Relaxed structures from a DFT study of these cases:
- the reaction Al* + F* + CF3COOH(g) → Al(CF3COO)* + HF(g) at a top Al atom (originally bonded to 3 O and 3 F) on fluorinated α-Al2O3(0001), with 15.3 F per nm²
- the reaction Al(CF3COO)* + 2 F* → Al vacancy + AlF2(CF3COO)(g) at a top Al atom (originally bonded to 3 O and 3 F) on fluorinated α-Al2O3(0001), with 15.3 F per nm²
- the reaction Al* + 3 F* → Al vacancy + AlF3(g) at a top Al atom (originally bonded to 3 O and 3 F) on fluorinated α-Al2O3(0001), with 15.3 F per nm²
- the reaction Al* + 3 F* + CF3COOH(g) → Al vacancy + AlF2(CF3COO)(g) + HF(g) at a top Al atom (originally bonded to 3 O and 3 F) on fluorinated α-Al2O3(0001), with 15.3 F per nm²
- a top Al atom (originally bonded to 3 O and 3 F) carrying 1 CF3COO (the surface has 1 F fewer) on fluorinated α-Al2O3(0001), with 15.3 F per nm²

They can include metastable forms and reference structures, such as a clean host or a free molecule. Learned potentials proposed many of the starting structures, and made any amorphous part.

A slab (42 Al, 2 C, 44 F and 44 O atoms), relaxed in r2SCAN+rVV10 with the first 28 atoms held:
132
Lattice="12.5758 0 0 -6.2879 10.891 0 0 0 25" pbc="T T F"
F 10.91 0.639 6
F 1.387 1.123 6.001
F 3.873 1.349 6.001
F 6.419 2.195 6.001
F 9.472 2.679 6
F -0.618 2.905 6
F 1.928 3.751 6
F 4.981 4.235 6
F 7.466 4.461 6
F -2.563 5.307 6
F 0.489 5.791 6
F 2.975 6.017 6
F 5.521 6.863 6
F -4.002 7.347 6
F -1.516 7.573 6
F 1.03 8.419 6.001
F 4.082 8.903 6
F 6.568 9.129 6
F -3.462 9.975 6
F -0.409 10.459 6
F 2.077 10.684 6
Al 5.391 1.038 6.824
Al 0.899 2.593 6.824
Al 8.984 4.149 6.824
Al 4.492 5.705 6.824
Al 0.001 7.261 6.824
Al -4.491 8.817 6.824
Al 3.594 10.373 6.824
Al 2.695 0.519 7.154
Al 10.78 2.075 7.152
Al 6.29 3.631 7.152
Al 1.798 5.186 7.151
Al -2.694 6.743 7.152
Al 5.39 8.299 7.155
Al 0.899 9.853 7.153
O 4.28 0.077 8.064
O 6.78 0.556 8.064
O 9.609 0.923 8.068
O -0.214 1.632 8.068
O 2.287 2.113 8.064
O 5.116 2.48 8.064
O 7.875 3.187 8.065
O 10.371 3.669 8.064
O 0.623 4.036 8.064
O 3.383 4.744 8.064
O 5.881 5.224 8.064
O 8.705 5.592 8.065
O -1.111 6.3 8.064
O 1.387 6.779 8.062
O 4.215 7.149 8.067
O 6.972 7.86 8.072
O -3.105 8.335 8.064
O -0.278 8.703 8.063
O 2.487 9.41 8.067
O 4.984 9.891 8.073
O -4.773 10.257 8.074
Al -0.001 0.006 8.891
Al 8.088 1.555 8.881
Al 3.596 3.112 8.878
Al -0.897 4.669 8.879
Al 7.186 6.224 8.88
Al 2.692 7.775 8.881
Al -1.798 9.334 8.879
Al 5.396 1.037 9.421
Al 0.901 2.598 9.423
Al 8.986 4.149 9.423
Al 4.493 5.706 9.425
Al -0.001 7.261 9.423
Al -4.497 8.819 9.434
Al 3.598 10.369 9.43
O 8.364 0.114 10.239
O 1.118 0.963 10.235
O 3.877 1.674 10.233
O 6.701 2.036 10.239
O 9.2 2.515 10.24
O -0.622 3.23 10.232
O 2.208 3.596 10.238
O 4.709 4.074 10.24
O 7.466 4.775 10.239
O -2.286 5.153 10.238
O 0.214 5.629 10.238
O 2.967 6.336 10.232
O 5.805 6.702 10.237
O 8.298 7.185 10.244
O -1.52 7.892 10.239
O 1.308 8.26 10.231
O -3.181 9.819 10.236
O -0.683 10.295 10.234
O 11.193 0.472 10.261
O 3.814 8.743 10.257
O 6.555 9.448 10.283
Al 2.716 0.528 11.148
Al 10.782 2.083 11.154
Al 6.292 3.623 11.161
Al 1.796 5.187 11.159
Al -2.693 6.744 11.162
Al 5.39 8.283 11.175
Al 0.895 9.853 11.154
Al 0.026 0.019 11.498
Al 8.091 1.551 11.477
Al 3.598 3.12 11.474
Al -0.898 4.672 11.474
Al 7.194 6.207 11.472
Al 2.692 7.777 11.478
Al -1.795 9.336 11.474
F 7.056 0.401 12.305
F 9.611 1.241 12.312
F -0.46 1.52 12.281
F 2.572 1.963 12.303
F 5.111 2.795 12.306
F 7.605 3.019 12.309
F -1.934 3.52 12.302
F 0.616 4.352 12.305
F 3.109 4.586 12.306
F 6.162 5.058 12.309
F 8.709 5.903 12.307
F -1.38 6.141 12.307
F 1.66 6.623 12.305
F 4.217 7.4 12.274
F 6.701 7.659 12.322
F -2.829 8.184 12.307
F -0.282 9.018 12.303
F 2.195 9.25 12.288
F -4.724 10.588 12.29
F -2.259 10.815 12.297
O 5.313 9.752 12.499
C 5.03 9.627 13.825
O 4.023 9.175 14.257
F 0.274 0.433 14.555
F 7.229 9.256 14.625
C 6.172 10.063 14.784
F 5.758 9.975 16.038

A slab (42 Al, 2 C, 44 F and 44 O atoms), relaxed in r2SCAN+rVV10 with the first 28 atoms held:
132
Lattice="12.5758 0 0 -6.2879 10.891 0 0 0 25" pbc="T T F"
F 10.91 0.639 6
F 1.387 1.123 6.001
F 3.873 1.349 6.001
F 6.419 2.195 6.001
F 9.472 2.679 6
F -0.618 2.905 6
F 1.928 3.751 6
F 4.981 4.235 6
F 7.466 4.461 6
F -2.563 5.307 6
F 0.489 5.791 6
F 2.975 6.017 6
F 5.521 6.863 6
F -4.002 7.347 6
F -1.516 7.573 6
F 1.03 8.419 6.001
F 4.082 8.903 6
F 6.568 9.129 6
F -3.462 9.975 6
F -0.409 10.459 6
F 2.077 10.684 6
Al 5.391 1.038 6.824
Al 0.899 2.593 6.824
Al 8.984 4.149 6.824
Al 4.492 5.705 6.824
Al 0.001 7.261 6.824
Al -4.491 8.817 6.824
Al 3.594 10.373 6.824
Al 2.695 0.518 7.155
Al 10.781 2.074 7.154
Al 6.288 3.631 7.151
Al 1.797 5.186 7.152
Al -2.693 6.743 7.153
Al 5.39 8.298 7.152
Al 0.899 9.854 7.151
O 4.278 0.076 8.067
O 6.778 0.558 8.062
O 9.604 0.925 8.064
O -0.206 1.628 8.076
O 2.283 2.107 8.073
O 5.112 2.48 8.064
O 7.872 3.19 8.064
O 10.371 3.668 8.063
O 0.624 4.034 8.064
O 3.381 4.742 8.065
O 5.88 5.225 8.064
O 8.705 5.594 8.064
O -1.109 6.299 8.064
O 1.389 6.779 8.064
O 4.214 7.146 8.064
O 6.973 7.86 8.067
O -3.103 8.339 8.067
O -0.275 8.702 8.061
O 2.483 9.412 8.063
O 4.982 9.889 8.067
O -4.769 10.262 8.073
Al 8.083 1.558 8.878
Al 3.594 3.11 8.882
Al -0.894 4.666 8.877
Al 7.186 6.226 8.878
Al 2.694 7.78 8.878
Al -1.79 9.335 8.88
Al 6.284 10.884 8.892
Al 5.389 1.038 9.426
Al 0.902 2.584 9.436
Al 8.982 4.155 9.422
Al 4.49 5.706 9.423
Al 0.002 7.261 9.423
Al -4.489 8.822 9.43
Al 3.59 10.373 9.422
O 8.361 0.115 10.238
O 11.186 0.488 10.234
O 3.868 1.678 10.236
O 6.695 2.04 10.24
O 9.19 2.521 10.233
O -0.624 3.231 10.232
O 2.204 3.593 10.246
O 4.707 4.078 10.241
O 7.463 4.785 10.239
O -2.287 5.155 10.235
O 0.214 5.63 10.239
O 2.97 6.334 10.239
O 5.798 6.709 10.237
O 8.297 7.188 10.238
O -1.518 7.895 10.234
O 1.308 8.261 10.237
O 3.803 8.736 10.23
O -0.676 10.29 10.225
O 1.121 0.949 10.291
O 6.57 9.456 10.259
O -3.19 9.821 10.258
Al 10.765 2.091 11.145
Al 5.381 8.297 11.149
Al 2.712 0.522 11.183
Al 6.291 3.635 11.162
Al 1.795 5.187 11.163
Al -2.693 6.744 11.155
Al 0.903 9.853 11.157
Al 12.547 0.014 11.501
Al 8.08 1.557 11.475
Al 3.6 3.121 11.475
Al -0.9 4.674 11.473
Al 7.188 6.229 11.473
Al 2.693 7.777 11.474
Al -1.785 9.338 11.476
F -2.2 10.866 12.243
F 7.055 0.399 12.305
F 9.598 1.248 12.301
F -0.501 1.521 12.275
F 2.582 1.967 12.327
F 5.113 2.806 12.31
F 7.601 3.028 12.307
F -1.948 3.53 12.295
F 0.612 4.353 12.308
F 3.107 4.586 12.31
F 6.16 5.077 12.309
F 8.701 5.918 12.308
F -1.382 6.143 12.304
F 1.663 6.625 12.308
F 4.211 7.457 12.301
F 6.701 7.706 12.301
F -2.822 8.18 12.293
F -0.273 9.018 12.303
F 2.215 9.249 12.303
F 5.192 9.738 12.276
O -4.817 10.577 12.509
C -4.573 10.229 13.8
O -3.509 9.93 14.233
F 12.139 0.223 14.47
F 6.213 8.99 14.739
C -5.794 10.201 14.766
F -5.365 10.435 16

A slab (42 Al, 2 C, 44 F and 44 O atoms), relaxed in r2SCAN+rVV10 with the first 28 atoms held:
132
Lattice="12.5758 0 0 -6.2879 10.891 0 0 0 25" pbc="T T F"
F 10.91 0.639 6
F 1.387 1.123 6.001
F 3.873 1.349 6.001
F 6.419 2.195 6.001
F 9.472 2.679 6
F -0.618 2.905 6
F 1.928 3.751 6
F 4.981 4.235 6
F 7.466 4.461 6
F -2.563 5.307 6
F 0.489 5.791 6
F 2.975 6.017 6
F 5.521 6.863 6
F -4.002 7.347 6
F -1.516 7.573 6
F 1.03 8.419 6.001
F 4.082 8.903 6
F 6.568 9.129 6
F -3.462 9.975 6
F -0.409 10.459 6
F 2.077 10.684 6
Al 5.391 1.038 6.824
Al 0.899 2.593 6.824
Al 8.984 4.149 6.824
Al 4.492 5.705 6.824
Al 0.001 7.261 6.824
Al -4.491 8.817 6.824
Al 3.594 10.373 6.824
Al 2.694 0.518 7.155
Al 10.781 2.074 7.155
Al 6.289 3.631 7.151
Al 1.797 5.186 7.152
Al -2.693 6.742 7.153
Al 5.39 8.298 7.152
Al 0.899 9.855 7.151
O 4.278 0.076 8.065
O 6.778 0.558 8.064
O 9.605 0.924 8.064
O -0.206 1.629 8.075
O 2.284 2.106 8.072
O 5.113 2.48 8.063
O 7.873 3.19 8.065
O 10.373 3.668 8.066
O 0.622 4.034 8.064
O 3.382 4.742 8.062
O 5.881 5.224 8.062
O 8.707 5.593 8.066
O -1.111 6.299 8.066
O 1.387 6.779 8.064
O 4.214 7.146 8.061
O 6.975 7.859 8.067
O -3.103 8.339 8.068
O -0.277 8.703 8.062
O 2.482 9.413 8.061
O 4.983 9.89 8.068
O -4.769 10.261 8.074
Al 8.085 1.558 8.88
Al 3.593 3.111 8.878
Al -0.894 4.666 8.881
Al 7.186 6.225 8.879
Al 2.694 7.781 8.876
Al -1.792 9.337 8.876
Al 6.285 10.887 8.895
Al 5.39 1.041 9.424
Al 0.903 2.583 9.436
Al 8.984 4.151 9.425
Al 4.489 5.706 9.419
Al -0.001 7.26 9.422
Al -4.487 8.822 9.431
Al 3.593 10.375 9.423
O 8.362 0.115 10.238
O 11.191 0.487 10.236
O 3.874 1.674 10.239
O 6.698 2.041 10.24
O 9.196 2.518 10.24
O -0.619 3.22 10.245
O 2.208 3.601 10.23
O 4.711 4.078 10.236
O 7.465 4.785 10.242
O -2.286 5.151 10.243
O 0.21 5.628 10.239
O 2.966 6.335 10.233
O 5.797 6.706 10.23
O 8.299 7.189 10.243
O -1.522 7.894 10.237
O 1.303 8.262 10.236
O 3.797 8.733 10.222
O -0.68 10.295 10.23
O 1.116 0.945 10.288
O 6.572 9.451 10.26
O -3.192 9.826 10.261
Al 5.371 8.292 11.143
Al 2.706 0.533 11.191
Al 10.776 2.074 11.161
Al 6.293 3.636 11.162
Al 1.794 5.187 11.157
Al -2.694 6.745 11.164
Al 0.903 9.855 11.157
Al 8.082 1.558 11.475
Al 3.605 3.133 11.466
Al -0.899 4.667 11.477
Al 7.184 6.231 11.474
Al 2.687 7.776 11.47
Al -1.784 9.338 11.464
Al 6.276 10.877 11.505
F 5.162 9.741 12.247
F 7.053 0.401 12.304
F 9.594 1.242 12.308
F -0.508 1.462 12.327
F 2.552 2.001 12.275
F 5.112 2.807 12.306
F 7.601 3.029 12.308
F -1.93 3.514 12.309
F 0.618 4.352 12.307
F 3.112 4.598 12.299
F 6.158 5.076 12.308
F 8.697 5.927 12.316
F -1.384 6.138 12.31
F 1.654 6.626 12.303
F 4.201 7.451 12.295
F 6.677 7.703 12.292
F -2.811 8.192 12.311
F -0.274 9.019 12.302
F 2.213 9.249 12.302
F -2.236 10.823 12.291
O -4.796 10.559 12.526
C -4.534 10.625 13.871
O 2.474 0.523 14.384
F -4.528 8.343 14.5
F 6.111 9.331 14.532
C -5.159 9.5 14.744
F -4.985 9.805 16.024

A molecule (1 Al, 2 C, 5 F and 2 O atoms), relaxed in r2SCAN+rVV10:
10
pbc="F F F"
Al -1.706 0.84 0.613
F -3.012 0.775 -0.362
F -1.743 1.565 2.073
O -0.09 1.144 -0.327
C 0.17 -0.066 -0.069
C 1.479 -0.725 -0.532
F 2.228 0.131 -1.211
F 1.193 -1.77 -1.309
F 2.156 -1.152 0.535
O -0.675 -0.742 0.589
